Relaxed point defects in Li3In3SiTe4Se4 (P2)

Each is one defect in a periodic cell, named by the atoms that it adds and removes. Nearby atoms may have rearranged, and its site needn't be the most stable one. Unless it was free, the lattice is the bulk crystal's, which may come from another functional.

One Se vacancy (In12Li12Se15Si4Te16, charge +2), loosely relaxed in r2SCAN+rVV10:
59
Lattice="0.2017 0 12.6827 0.1008 11.319 6.3413 -12.1264 0 6.3387" pbc="T T T"
Li -0.053 0.019 0.041
In -2.93 0.221 3.14
Te -1.347 1.806 4.757
Se -4.426 4.009 4.922
Si -2.971 2.93 6.325
In 0.075 5.514 6.337
Li -6.069 0.009 6.371
In -6.015 5.524 6.352
Se -1.534 3.989 7.743
Se -7.588 4.042 7.819
Te -4.175 7.019 7.839
Te -10.649 1.779 7.88
Te -4.571 1.76 7.877
Se -1.402 10.028 7.947
In 0.133 8.55 9.444
In -9.03 0.188 9.479
In -2.904 0.216 9.466
Li -9.023 5.216 9.506
Li -2.884 5.163 9.507
In -5.384 8.145 9.969
Te -7.406 1.766 11.093
Te -1.276 1.757 11.115
Te -7.57 6.978 11.09
Te -1.512 6.997 11.055
Se -4.348 10.139 11.137
Se -10.397 4.032 11.256
Se -4.312 3.987 11.273
Li -5.62 0.245 12.398
Li 0.095 11.259 12.585
Si -2.858 2.929 12.685
Si -8.968 2.954 12.667
In 0.179 5.51 12.679
Li -8.923 8.824 12.694
Li -2.792 8.809 12.714
In -5.923 5.43 12.77
Te -10.647 1.694 14.082
Se -1.412 3.989 14.098
Se -7.566 3.949 14.158
Te -10.31 7.005 14.237
Te -4.45 1.773 14.291
Te -4.184 6.991 14.258
Se -7.396 10.036 14.316
Se -1.267 10.062 14.305
Li -2.822 5.187 15.836
Li -8.931 5.266 15.847
In -5.841 8.576 15.807
In 0.188 8.572 15.838
In -9.493 0.71 16.308
Se -4.274 10.003 17.326
Se -10.533 10.084 17.302
Te -7.479 7.015 17.402
Te -1.434 6.975 17.4
Te -7.257 1.816 17.452
Se -10.256 4.017 17.623
Li -9.208 8.588 18.729
Li -2.676 8.874 18.937
Si -8.817 2.991 19.084
Te -10.227 7.003 20.651
Se -10.412 9.999 23.804

One Se vacancy (In12Li12Se15Si4Te16, charge -2), relaxed in r2SCAN+rVV10:
59
Lattice="0.2017 0 12.6827 0.1008 11.319 6.3413 -12.1264 0 6.3387" pbc="T T T"
In -2.977 0.148 3.178
Te -1.408 1.75 4.82
Se -4.46 3.994 4.913
Li -12.1 0.038 6.38
Si -2.993 2.983 6.382
In -6.023 5.539 6.354
Se -1.567 4.169 7.614
Se -7.709 4.105 7.816
Te -4.597 1.766 7.913
Te -10.639 1.797 8.031
Te -4.327 7.031 7.982
Se -1.331 10.019 8.003
In -2.913 0.226 9.497
Li -2.817 5.217 9.517
In -6.048 8.548 9.538
In -8.915 0.162 9.565
Li -9.282 4.798 9.933
Se -4.473 10.026 11.042
Te -7.191 1.637 11.095
Te -1.254 1.773 11.132
Te -7.661 6.894 11.08
Te -1.455 7.055 11.107
Se -4.245 4.08 11.299
In -11.774 5.001 11.95
Si -8.822 3.282 12.397
Li -11.932 0.072 12.664
Si -2.849 2.948 12.697
Li -9.078 8.701 12.683
Li -2.821 8.882 12.67
Li -5.932 11.307 12.699
In -5.878 5.571 12.769
Te -10.46 1.958 14.011
Se -7.345 3.948 14.133
Se -1.446 4.031 14.143
Te -10.441 6.809 14.104
Te -4.42 1.691 14.228
Te -4.152 7.098 14.29
Se -7.425 9.979 14.263
Se -1.251 10.136 14.276
In -9.03 0.319 15.748
Li -8.906 5.22 15.716
In -11.849 8.461 15.753
Li -2.808 5.333 15.934
In -5.869 8.606 15.854
In 0.12 8.594 15.908
Te -7.536 7.011 17.406
Se -10.421 9.991 17.365
Se -4.324 10.059 17.378
Te -7.345 1.734 17.51
Te -1.487 7.107 17.508
Se -10.294 4.051 17.646
Si -8.884 2.967 19.082
In -11.919 5.553 19.086
Li -8.935 8.728 19.102
Li -2.77 8.863 19.061
Li -5.817 11.238 19.059
Se -7.352 10.039 20.69
Te -10.245 6.917 20.832
Se -10.374 10.113 23.673

One Se vacancy (In12Li12Se15Si4Te16, charge +1, atomic moments summing to 0.6 μB), loosely relaxed in r2SCAN+rVV10:
59
Lattice="0.2017 0 12.6827 0.1008 11.319 6.3413 -12.1264 0 6.3387" pbc="T T T"
In -2.934 0.235 3.142
Te -1.331 1.809 4.753
Se -4.416 3.989 4.929
Li -6.112 0.071 6.334
Si -2.95 2.928 6.333
In -6.012 5.515 6.339
In 0.096 5.485 6.321
Si -8.962 3.005 6.408
Se -1.508 3.972 7.753
Te -4.191 7.044 7.834
Te -4.537 1.744 7.884
Te -10.636 1.77 7.853
Se -7.564 4.073 7.851
Se -1.409 10.019 7.962
In 0.135 8.532 9.444
In -9.027 0.186 9.458
In -2.84 0.212 9.453
Li -2.891 5.166 9.472
Li -9 5.307 9.476
In -5.367 8.188 9.973
Te -7.374 1.797 10.996
Te -1.534 6.989 11.047
Te -7.55 7.017 11.085
Se -10.579 9.863 11.143
Te -1.228 1.723 11.156
Se -10.357 4.096 11.193
Se -4.329 10.161 11.168
Se -4.295 3.992 11.257
Li -5.657 0.26 12.361
Si -8.97 2.932 12.595
Li 0.1 11.254 12.592
Si -2.873 2.904 12.683
In -5.926 5.43 12.746
In 0.145 5.517 12.696
Li -8.941 8.786 12.729
Li -2.783 8.794 12.727
Li -12.02 11.223 12.712
Te -10.496 1.557 13.977
Se -7.559 3.931 14.098
Se -1.431 3.971 14.102
Te -4.483 1.755 14.285
Te -10.311 6.955 14.268
Te -4.189 6.979 14.258
Se -7.38 10.033 14.299
Se -1.243 10.016 14.316
Li -8.881 5.224 15.834
Li -2.836 5.163 15.836
In -5.821 8.593 15.803
In 0.199 8.549 15.914
In -10.018 1.063 16.686
Se -4.252 10.024 17.321
Se -10.532 10.078 17.285
Te -7.352 1.796 17.411
Te -1.464 6.927 17.409
Te -7.467 7.031 17.395
Se -10.225 4.11 17.669
Li -9.208 8.606 18.748
Li -2.661 8.869 18.923
Te -10.271 7.015 20.638

One Se vacancy (In12Li12Se15Si4Te16, charge -1, atomic moments summing to 0.6 μB), relaxed in r2SCAN+rVV10:
59
Lattice="0.2017 0 12.6827 0.1008 11.319 6.3413 -12.1264 0 6.3387" pbc="T T T"
In -3.015 0.158 3.14
Te -1.381 1.711 4.789
Te -1.5 6.946 4.826
Se -4.405 3.985 4.9
Li -6.015 0.019 6.333
Si -2.936 2.962 6.347
In -5.988 5.522 6.329
Se -1.49 4.108 7.632
Se -7.665 4.052 7.753
Te -4.548 1.765 7.889
Te -10.682 1.813 7.963
Te -4.294 6.993 7.967
Se -1.367 10.02 7.963
In -9.004 0.199 9.536
In -2.899 0.2 9.503
Li -2.818 5.186 9.513
In -6.021 8.543 9.479
Li -9.148 4.831 9.787
Se -4.479 10.019 11.016
Te -7.427 1.835 11.102
Te -1.265 1.789 11.115
Te -7.666 6.934 11.065
Te -1.483 7.037 11.095
Se -4.29 4.064 11.283
In -11.59 5.14 12.323
Li -5.975 0.04 12.631
Si -9.094 3.236 12.578
Li -11.996 0.005 12.686
Li 0.202 0.039 12.693
Si -2.872 2.951 12.679
In -5.931 5.544 12.747
Li -8.996 8.788 12.671
Li -2.855 8.849 12.666
Se -7.502 3.986 14.129
Se -1.46 4.037 14.113
Te -4.459 1.729 14.217
Te -10.591 1.85 14.174
Te -10.308 6.946 14.233
Te -4.195 7.061 14.294
Se -1.262 10.041 14.319
Se -7.4 10.06 14.301
In -8.98 0.256 15.781
Li -8.885 5.251 15.844
In -11.922 8.526 15.793
Li -2.788 5.307 15.906
In -5.87 8.621 15.86
In 0.217 8.551 15.896
Te -7.509 7.03 17.439
Se -10.44 10.015 17.383
Se -4.325 10.062 17.402
Te -7.321 1.747 17.473
Se -10.308 4.046 17.616
Si -8.888 2.954 19.034
Li -2.723 8.76 18.994
In -11.923 5.549 19.063
Li -8.924 8.738 19.086
Se -7.327 10.051 20.642
Te -10.193 6.895 20.767
Se -10.35 10.084 23.703

One Te vacancy (In12Li12Se16Si4Te15, charge +2), loosely relaxed in r2SCAN+rVV10:
59
Lattice="0.2017 0 12.6827 0.1008 11.319 6.3413 -12.1264 0 6.3387" pbc="T T T"
In -2.918 0.302 3.239
Te -1.318 1.841 4.843
Se -4.368 4.023 4.922
In -6.044 5.511 6.285
Li -6.05 0.066 6.367
Si -2.967 2.967 6.39
In 0.065 5.579 6.392
Se -7.601 3.977 7.729
Se -1.556 4.072 7.807
Te -10.639 1.742 7.86
Te -4.548 1.756 7.925
Te -4.336 6.941 7.994
Se -1.44 10.09 7.979
In -5.683 8.999 9.093
Li -9.354 4.895 9.253
In -9 0.183 9.483
In -2.907 0.153 9.503
Li -2.855 5.246 9.618
Te -1.147 1.686 11.028
Se -4.467 10.131 11.027
Te -7.408 1.825 11.082
Te -1.451 7.042 11.064
Se -4.251 3.903 11.242
Se -10.461 4.061 11.299
Li -5.965 0.086 12.592
Si -9.059 2.886 12.645
Si -2.698 2.863 12.574
Li -2.887 8.77 12.594
Li -12.02 11.28 12.668
Li 0.14 11.263 12.679
Li -9.083 9.008 12.786
In -5.453 4.734 13.38
Se -1.362 3.999 14.032
Te -10.657 1.733 14.218
Te -4.368 1.789 14.173
Se -7.761 4.016 14.159
Te -10.293 7.07 14.242
Te -4.146 6.95 14.321
Se -7.336 10.026 14.316
Se -1.355 9.964 14.285
In -11.967 8.638 15.812
In 0.222 8.568 15.83
In -8.985 0.273 15.876
Li -2.66 5.177 15.897
Li -9.02 5.329 15.903
In -5.836 8.549 15.875
Te -7.249 1.759 17.428
Te -7.535 7.024 17.415
Te -1.421 7.031 17.441
Se -4.342 10.041 17.413
Se -10.456 10.086 17.364
Se -10.299 3.998 17.579
Si -8.846 2.928 18.983
In -11.863 5.554 18.998
Li -8.921 8.808 18.951
Li -2.761 8.801 19.027
Te -10.175 7.039 20.639
Se -7.39 10.133 20.58
Se -10.335 10.013 23.693

One Te vacancy (In12Li12Se16Si4Te15, charge -2), relaxed in r2SCAN+rVV10:
59
Lattice="0.2017 0 12.6827 0.1008 11.319 6.3413 -12.1264 0 6.3387" pbc="T T T"
In -3.024 0.144 3.21
Te -1.351 1.792 4.774
Se -4.374 4.109 4.971
Si -2.931 2.978 6.34
In -5.977 5.615 6.452
Se -7.632 4.013 7.772
Se -1.525 4.1 7.755
Te -10.639 1.71 7.879
Te -4.497 1.768 7.91
Se -1.365 10.007 7.98
Te -4.675 7.157 8.297
In -8.951 0.179 9.486
In -2.861 0.172 9.527
Li -2.979 5.326 9.479
Li -8.693 5.333 9.735
In -6.647 8.568 10.189
Te -7.377 1.748 11.147
Te -1.162 1.666 11.147
Te -1.384 7 11.084
Se -4.36 9.992 11.071
Se -10.32 4.078 11.244
Se -4.156 4.008 11.26
In -6.448 5.567 11.954
Li -8.728 8.785 12.425
Si -2.783 2.928 12.643
In -12.016 5.549 12.622
Li 0.189 11.315 12.65
Si -8.973 2.939 12.738
Li -2.902 8.721 12.719
Li -11.979 11.228 12.695
Li -5.794 11.298 12.664
Te -4.5 6.851 13.967
Se -7.51 3.998 14.065
Se -1.366 3.998 14.119
Te -4.38 1.72 14.197
Te -10.644 1.777 14.221
Te -10.222 7.05 14.156
Se -7.354 10.029 14.276
Se -1.266 10.005 14.295
In -8.906 0.221 15.742
Li -2.948 5.31 15.677
In -5.783 8.487 15.733
Li -8.845 5.229 15.807
In -11.897 8.575 15.805
Se -4.31 9.973 17.337
Te -7.473 7.027 17.416
Te -1.465 7.029 17.408
Se -10.409 10.049 17.366
Te -7.257 1.719 17.468
Se -10.246 4.036 17.619
Si -8.834 2.915 19.025
Li -8.837 8.829 19.039
Li -5.796 11.277 19.009
In -11.847 5.516 19.088
Li -2.912 8.7 19.211
Se -7.298 10.065 20.631
Te -10.128 6.998 20.736
In -11.867 8.596 22.217
Se -10.285 10.049 23.701

One Te vacancy (In12Li12Se16Si4Te15, charge +1, atomic moments summing to 0.5 μB), relaxed in r2SCAN+rVV10:
59
Lattice="0.2017 0 12.6827 0.1008 11.319 6.3413 -12.1264 0 6.3387" pbc="T T T"
In -3.02 0.215 3.287
Te -1.358 1.828 4.792
Se -4.364 4.059 4.917
Li -5.971 0.053 6.348
In -5.988 5.579 6.324
Si -2.955 2.986 6.366
In 0.056 5.599 6.396
Se -7.579 3.988 7.691
Se -1.552 4.077 7.803
Te -10.606 1.769 7.855
Te -4.535 1.792 7.922
Se -1.438 10.13 7.983
Te -4.447 7.085 8.056
Li -9.394 4.798 9.196
In -8.976 0.182 9.467
In -2.88 0.163 9.46
Li -2.949 5.334 9.498
In 0.148 8.668 9.463
In -6.247 8.582 9.655
Te -1.116 1.66 11.022
Te -1.447 7.033 11.035
Te -7.398 1.813 11.108
Se -4.477 10.049 11.061
Se -4.2 3.913 11.228
Se -10.473 4.076 11.295
Li -5.934 0.028 12.625
Si -9.068 2.901 12.641
Si -2.66 2.861 12.56
Li -2.888 8.764 12.597
Li -8.944 8.908 12.642
Li -11.978 11.274 12.681
Li 0.154 11.313 12.66
In -5.411 4.674 13.386
Se -1.333 4.009 14.017
Te -4.354 1.792 14.142
Se -7.773 4.095 14.111
Te -10.662 1.778 14.232
Te -10.293 7.112 14.224
Te -4.142 6.923 14.318
Se -7.324 10.028 14.286
Se -1.312 9.965 14.265
In -8.949 0.231 15.786
Li -2.624 5.198 15.909
Li -8.996 5.381 15.901
In -5.838 8.545 15.855
In 0.233 8.572 15.854
Te -7.239 1.721 17.404
Te -7.529 7.057 17.436
Se -10.444 10.097 17.355
Se -4.326 10.059 17.359
Te -1.441 7.081 17.48
Se -10.27 4.009 17.557
Si -8.809 2.925 18.948
In -11.845 5.566 18.967
Li -8.903 8.866 19.012
Li -2.841 8.853 19.099
Se -7.334 10.112 20.585
Te -10.172 7.026 20.652
Se -10.306 10.023 23.682

One Li vacancy (In12Li11Se16Si4Te16, charge -1), relaxed in r2SCAN+rVV10:
59
Lattice="0.2017 0 12.6827 0.1008 11.319 6.3413 -12.1264 0 6.3387" pbc="T T T"
In -3.006 0.192 3.173
Te -1.353 1.766 4.779
Se -4.395 4.031 4.937
Li -6.017 -0.001 6.342
Si -2.956 2.944 6.337
In -6.058 5.49 6.393
Se -1.519 4.031 7.74
Se -7.76 4.111 7.803
Te -10.67 1.725 7.883
Te -4.558 1.765 7.893
Te -4.321 7.026 7.942
Se -1.38 10.04 7.98
In -9.019 0.186 9.508
In -2.909 0.19 9.504
Li -2.91 5.241 9.502
In -6.002 8.554 9.559
Te -7.688 6.879 10.941
Te -7.369 1.732 11.128
Te -1.266 1.746 11.125
Te -1.489 7.007 11.093
Se -4.431 10.041 11.052
Se -10.281 4.115 11.212
Se -4.288 4.032 11.271
In -11.984 5.492 12.624
In -5.97 5.561 12.644
Li -8.914 8.737 12.604
Li -12.023 0.001 12.675
Si -2.855 2.949 12.679
Si -8.974 2.962 12.654
Li -2.857 8.805 12.682
Li -12.017 11.299 12.668
Se -7.52 4 14.098
Se -1.421 4.031 14.086
Te -4.447 1.745 14.229
Te -10.557 1.759 14.217
Te -10.321 7.013 14.272
Te -4.225 7.005 14.27
Se -7.4 10.024 14.302
Se -1.279 10.041 14.309
In -8.919 0.199 15.848
Li -8.918 5.221 15.847
Li -2.799 5.237 15.858
In -11.967 8.578 15.851
In -5.871 8.576 15.852
Te -7.52 7.012 17.427
Te -1.395 7.026 17.42
Se -10.437 10.025 17.4
Se -4.332 10.039 17.383
Te -7.279 1.758 17.482
Se -10.317 3.999 17.596
Si -8.865 2.96 19.041
Li -2.756 8.801 19.023
Li -5.823 11.302 19.028
In -11.866 5.561 19.052
Li -8.926 8.733 19.099
Se -7.297 10.031 20.666
Te -10.151 6.874 20.761
In -11.838 8.55 22.141
Se -10.341 10.03 23.713

One Si vacancy (In12Li12Se16Si3Te16, charge -4), relaxed in r2SCAN+rVV10:
59
Lattice="0.2017 0 12.6827 0.1008 11.319 6.3413 -12.1264 0 6.3387" pbc="T T T"
In -3.009 0.263 3.168
Te -1.276 1.848 4.685
Se -4.313 4.135 5.009
Li -6.114 0.099 6.234
Si -2.92 2.914 6.336
Li -12.024 0.098 6.442
In -6.123 5.37 6.582
Se -1.477 3.996 7.787
Te -4.549 1.742 7.894
Se -7.558 3.853 7.862
Te -4.252 7.036 7.901
Se -1.46 10.048 7.938
Te -10.953 1.804 8.188
In -9.267 0.244 9.513
In -2.904 0.195 9.509
Li -8.815 5.145 9.47
Li -2.903 5.254 9.51
In -5.864 8.617 9.487
In 0.053 8.616 9.536
Te -1.259 1.74 11.123
Te -1.556 7.033 11.123
Te -7.586 7.106 11.077
Se -4.348 10.044 11.085
Te -7.432 1.648 11.154
Se -4.33 3.994 11.231
Se -10.351 4.09 11.283
In -5.92 5.535 12.645
Li 0.198 11.313 12.609
Si -8.97 2.913 12.677
Si -2.888 2.911 12.684
In -12.013 5.539 12.712
Li -2.838 8.8 12.737
Li -8.968 8.908 12.682
Se -1.492 4.13 14.009
Se -7.587 4.09 14.069
Te -10.504 1.647 14.205
Te -4.541 1.853 14.335
Te -4.266 7.046 14.312
Te -10.35 7.108 14.286
Se -1.242 10.039 14.323
Se -7.454 10.136 14.363
In -8.665 0.248 15.845
Li -2.8 5.245 15.85
Li -9.112 5.147 15.892
In -5.995 8.596 15.888
Te -6.971 1.806 17.165
Te -7.492 6.847 17.402
Te -1.342 7.052 17.391
Se -4.364 10.04 17.379
Se -10.384 3.853 17.482
Se -10.453 9.882 17.48
In -11.807 5.369 18.78
Li -8.868 8.563 19.023
Li -2.768 8.806 18.968
Li -5.807 11.314 19.095
Te -10.238 6.843 20.645
Se -7.281 9.882 20.562
In -11.734 8.598 22.153
Se -10.276 10.138 23.679

One Si vacancy (In12Li12Se16Si3Te16, charge -3, atomic moments summing to 0.6 μB), relaxed in r2SCAN+rVV10:
59
Lattice="0.2017 0 12.6827 0.1008 11.319 6.3413 -12.1264 0 6.3387" pbc="T T T"
In -3.007 0.226 3.168
Te -1.304 1.796 4.727
Se -4.305 4.11 4.972
Li -6.131 0.103 6.238
Si -2.909 2.935 6.326
Li -12.005 0.103 6.436
In -6.112 5.362 6.527
Se -1.477 3.997 7.779
Te -4.508 1.712 7.861
Se -7.487 3.776 7.851
Te -4.289 7.018 7.915
Te -10.78 1.913 8.007
Se -1.403 10.058 7.954
Li -8.867 5.079 9.403
In -2.903 0.155 9.511
In -9.211 0.302 9.459
Li -2.901 5.244 9.511
In -5.916 8.605 9.484
In 0.106 8.605 9.535
Te -7.627 7.05 11.038
Te -7.416 1.688 11.143
Te -1.517 7.019 11.108
Se -4.406 10.056 11.065
Te -1.302 1.715 11.162
Se -4.33 4.001 11.24
Se -10.366 4.071 11.273
In -5.939 5.545 12.643
Si -8.968 2.928 12.677
Si -2.902 2.936 12.696
In -11.996 5.541 12.712
Li -2.839 8.808 12.699
Li -8.97 8.856 12.68
Se -1.502 4.11 14.045
Se -7.568 4.071 14.079
Te -10.518 1.687 14.211
Te -4.512 1.8 14.295
Te -10.311 7.046 14.321
Te -4.274 7.058 14.291
Se -1.236 10.015 14.326
Se -7.448 10.121 14.341
Li -2.803 5.297 15.85
In -8.721 0.304 15.897
In -5.998 8.589 15.878
Li -9.059 5.079 15.957
Te -7.155 1.914 17.353
Te -7.513 6.883 17.436
Te -1.335 7.056 17.413
Se -10.435 9.976 17.422
Se -4.37 10.016 17.38
Se -10.441 3.773 17.51
In -11.82 5.36 18.83
Li -8.869 8.673 19.025
Li -2.766 8.807 19.007
Li -11.916 11.308 18.983
Li -5.816 11.312 19.057
Te -10.221 6.878 20.611
Se -7.297 9.977 20.615
In -11.736 8.587 22.166
Se -10.284 10.121 23.697

One In vacancy (In11Li12Se16Si4Te16, charge -3), relaxed in r2SCAN+rVV10:
59
Lattice="0.2017 0 12.6827 0.1008 11.319 6.3413 -12.1264 0 6.3387" pbc="T T T"
In -3.03 0.202 3.141
Te -1.368 1.75 4.779
Se -4.366 4.044 4.947
In 0.1 5.565 6.341
Si -2.947 2.94 6.355
In -6.045 5.53 6.372
Se -7.578 3.951 7.777
Se -1.536 4.047 7.77
Te -4.502 1.696 7.899
Te -10.659 1.787 7.854
Te -4.3 7.016 7.961
Se -1.383 10.068 7.967
Li -9.098 5.327 9.36
In -9.116 0.167 9.484
In -2.805 0.167 9.534
In -5.965 8.599 9.509
In -0.029 8.476 9.609
Li -2.826 5.335 9.657
Te -7.418 1.701 11.116
Te -7.629 7.014 11.057
Se -4.411 10.025 11.056
Te -1.264 1.786 11.163
Se -10.389 4.048 11.249
Se -4.343 3.953 11.236
Te -1.278 6.808 11.264
In -5.879 5.531 12.642
Li -2.727 8.669 12.561
Li 0.202 0.031 12.682
Si -8.976 2.94 12.662
Li -8.979 8.821 12.674
Li -5.897 11.291 12.685
Li 0.202 11.265 12.681
Si -2.844 3.022 12.754
Se -1.44 4.243 13.896
Se -7.557 4.045 14.068
Te -10.556 1.75 14.237
Te -4.491 1.723 14.216
Te -4.192 7.003 14.294
Te -10.346 7.064 14.286
Se -7.392 10.046 14.321
Se -1.262 9.983 14.329
Li -2.696 5.156 15.828
In -8.897 0.2 15.875
Li -9.027 5.155 15.865
In -5.863 8.566 15.853
Te -7.534 6.998 17.406
Te -1.379 7.061 17.412
Se -10.459 9.985 17.372
Se -4.329 10.046 17.379
Te -7.23 1.719 17.481
Se -10.277 4.242 17.801
Si -8.876 3.019 18.943
Li -2.744 8.82 19.028
Li -5.823 11.295 19.015
Li -8.995 8.666 19.141
Te -10.441 6.804 20.438
Se -7.313 10.026 20.642
In -11.694 8.473 22.095
Se -10.342 10.068 23.735

One In vacancy (In11Li12Se16Si4Te16, charge -2, atomic moments summing to 0.6 μB), relaxed in r2SCAN+rVV10:
59
Lattice="0.2017 0 12.6827 0.1008 11.319 6.3413 -12.1264 0 6.3387" pbc="T T T"
In -3.022 0.204 3.157
Te -1.369 1.782 4.772
Se -4.377 4.043 4.959
Li 0.1 0.017 6.339
Li 0.1 11.27 6.338
Si -2.947 2.948 6.362
In -6.006 5.519 6.42
Te -10.651 1.764 7.822
Se -7.633 3.97 7.77
Se -1.517 4.05 7.773
Te -4.524 1.727 7.901
Te -4.241 6.991 8.026
Se -1.36 10.007 8.044
Li -9.227 5.292 9.269
In -9.066 0.208 9.455
In -5.961 8.596 9.509
In -2.862 0.209 9.561
Li -2.694 5.292 9.75
In 0.098 8.527 9.68
Te -7.675 6.991 10.994
Te -7.402 1.729 11.108
Se -4.398 10.005 11.061
Te -1.268 1.767 11.187
Se -4.289 3.971 11.247
Se -10.41 4.05 11.244
Te -1.103 6.877 11.507
Si -8.976 2.949 12.65
In -5.916 5.514 12.599
Li -2.779 8.719 12.646
In -12.024 5.578 12.681
Li -8.988 8.804 12.655
Li -5.878 11.277 12.694
Si -2.84 2.991 12.79
Se -1.429 4.163 13.967
Se -7.549 4.04 14.059
Te -4.508 1.686 14.216
Te -10.551 1.778 14.239
Te -4.229 6.984 14.262
Te -10.334 7.055 14.316
Se -7.395 10.03 14.309
Se -1.319 10.077 14.296
Li -2.739 5.144 15.822
In -8.903 0.203 15.861
Li -8.981 5.144 15.88
In -5.865 8.57 15.851
Te -7.494 6.986 17.442
Te -1.383 7.054 17.389
Se -4.331 10.03 17.39
Se -10.406 10.075 17.403
Te -7.214 1.686 17.479
Se -10.295 4.163 17.733
Si -8.879 2.993 18.906
Li -2.734 8.805 19.045
Li -5.849 11.279 19.003
Li -8.945 8.722 19.057
Te -10.618 6.881 20.201
Se -7.325 10.004 20.64
In -11.824 8.532 22.02
Se -10.363 10.007 23.657

One interstitial Se atom (In12Li12Se17Si4Te16, charge -2), relaxed in r2SCAN+rVV10:
61
Lattice="0.2017 0 12.6827 0.1008 11.319 6.3413 -12.1264 0 6.3387" pbc="T T T"
In -3.066 0.206 2.997
Te -1.658 6.894 4.76
Te -1.47 1.501 4.895
Se -4.273 3.952 5.069
In 0.081 5.355 6.315
Si -2.965 2.793 6.505
Se -7.628 3.993 7.77
Te -10.635 1.661 7.855
Se -1.473 3.874 7.866
Se -1.36 10.02 7.898
Te -4.594 1.588 8.005
Te -4.318 6.945 7.973
In -6.021 8.515 9.495
In -2.951 0.054 9.647
Li -8.998 5.142 9.6
Li -2.843 5.246 9.557
Se -4.483 10.11 10.878
Te -7.435 1.6 11.039
Se -10.625 3.809 11.072
Te -7.512 6.895 11.148
Te -1.456 7.107 11.07
Te -1.299 1.741 11.164
Se -4.29 4.12 11.308
Li -2.463 9.528 12.342
Si -9.139 2.777 12.495
Si -2.872 2.991 12.676
Li -8.971 8.629 12.671
Li -5.933 11.165 12.704
In -5.593 5.769 12.943
Se -7.769 3.973 13.74
Te -3.785 7.795 13.818
Se -1.486 4.103 14.121
Te -10.619 1.597 14.176
Te -4.524 1.79 14.155
Te -10.266 6.772 14.276
Se -7.369 9.772 14.278
Se -1.081 10.154 14.49
Li -3.152 5.559 15.543
Se -5.719 5.427 15.551
In -11.92 8.473 15.679
In -8.846 11.317 15.718
In -5.759 8.172 15.805
In -8.932 0.204 15.896
Li -8.307 5.16 15.99
In 0.252 8.518 15.998
Se -10.476 9.965 17.267
Se -4.344 9.848 17.444
Te -7.259 1.755 17.484
Se -10.219 4.084 17.598
Te -7.654 7.333 17.781
Si -8.867 2.932 19.036
In -5.858 5.539 18.953
In -11.913 5.554 19.023
Li -11.839 11.18 18.986
Li -5.825 11.226 18.967
Li -2.753 8.711 19.062
Li -9.086 9.018 19.242
Te -10.225 6.984 20.728
Se -7.312 10.074 20.701
Se -10.294 9.996 23.809
Li -11.823 11.31 25.322

One interstitial Se atom (In12Li12Se17Si4Te16, charge -1, atomic moments summing to 0.6 μB), relaxed in r2SCAN+rVV10:
61
Lattice="0.2017 0 12.6827 0.1008 11.319 6.3413 -12.1264 0 6.3387" pbc="T T T"
In -3.066 0.184 3.056
Te -1.648 6.911 4.772
Te -1.452 1.549 4.873
Se -4.293 3.975 5.048
In 0.087 5.375 6.327
In -6.039 5.545 6.32
Si -2.97 2.808 6.476
Te -10.639 1.68 7.846
Se -1.486 3.887 7.842
Se -7.623 3.99 7.771
Se -1.377 10.011 7.93
Te -4.598 1.632 7.996
Te -4.3 6.961 7.989
In -8.988 0.031 9.402
Li -2.849 5.216 9.544
In -6.006 8.533 9.502
In -2.929 0.1 9.605
Li -9.004 5.131 9.59
Se -4.485 10.083 10.956
Te -7.436 1.602 11.057
Se -10.587 3.831 11.113
Te -7.568 6.938 11.122
Te -1.468 7.055 11.079
Te -1.266 1.731 11.151
Se -4.271 4.051 11.279
Li -2.443 9.403 12.279
Si -9.126 2.769 12.53
Si -2.849 2.954 12.682
Li -9.009 8.661 12.685
Li -5.952 11.245 12.694
In -5.721 5.643 12.797
Se -7.724 3.947 13.789
Te -3.817 7.611 13.893
Se -1.447 4.05 14.119
Te -10.621 1.625 14.216
Te -4.495 1.77 14.182
Te -10.282 6.811 14.295
Se -7.387 9.838 14.264
Se -1.174 10.07 14.422
Se -5.589 5.558 15.433
Li -3.031 5.391 15.67
In -11.943 8.485 15.724
In -5.802 8.353 15.824
In -8.926 0.195 15.897
Li -8.409 5.246 15.935
In 0.245 8.513 15.964
Se -10.482 9.97 17.298
Se -4.327 9.911 17.432
Te -7.251 1.776 17.457
Se -10.212 4.086 17.586
Te -7.619 7.291 17.74
Si -8.857 2.937 19.023
In -11.895 5.528 19.031
Li -11.859 11.206 19.014
Li -5.819 11.251 18.991
Li 0.296 11.292 19.002
Li -2.753 8.728 19.054
Li -9.06 8.983 19.228
Te -10.216 6.976 20.718
Se -7.301 10.071 20.698
Se -10.324 10.002 23.783
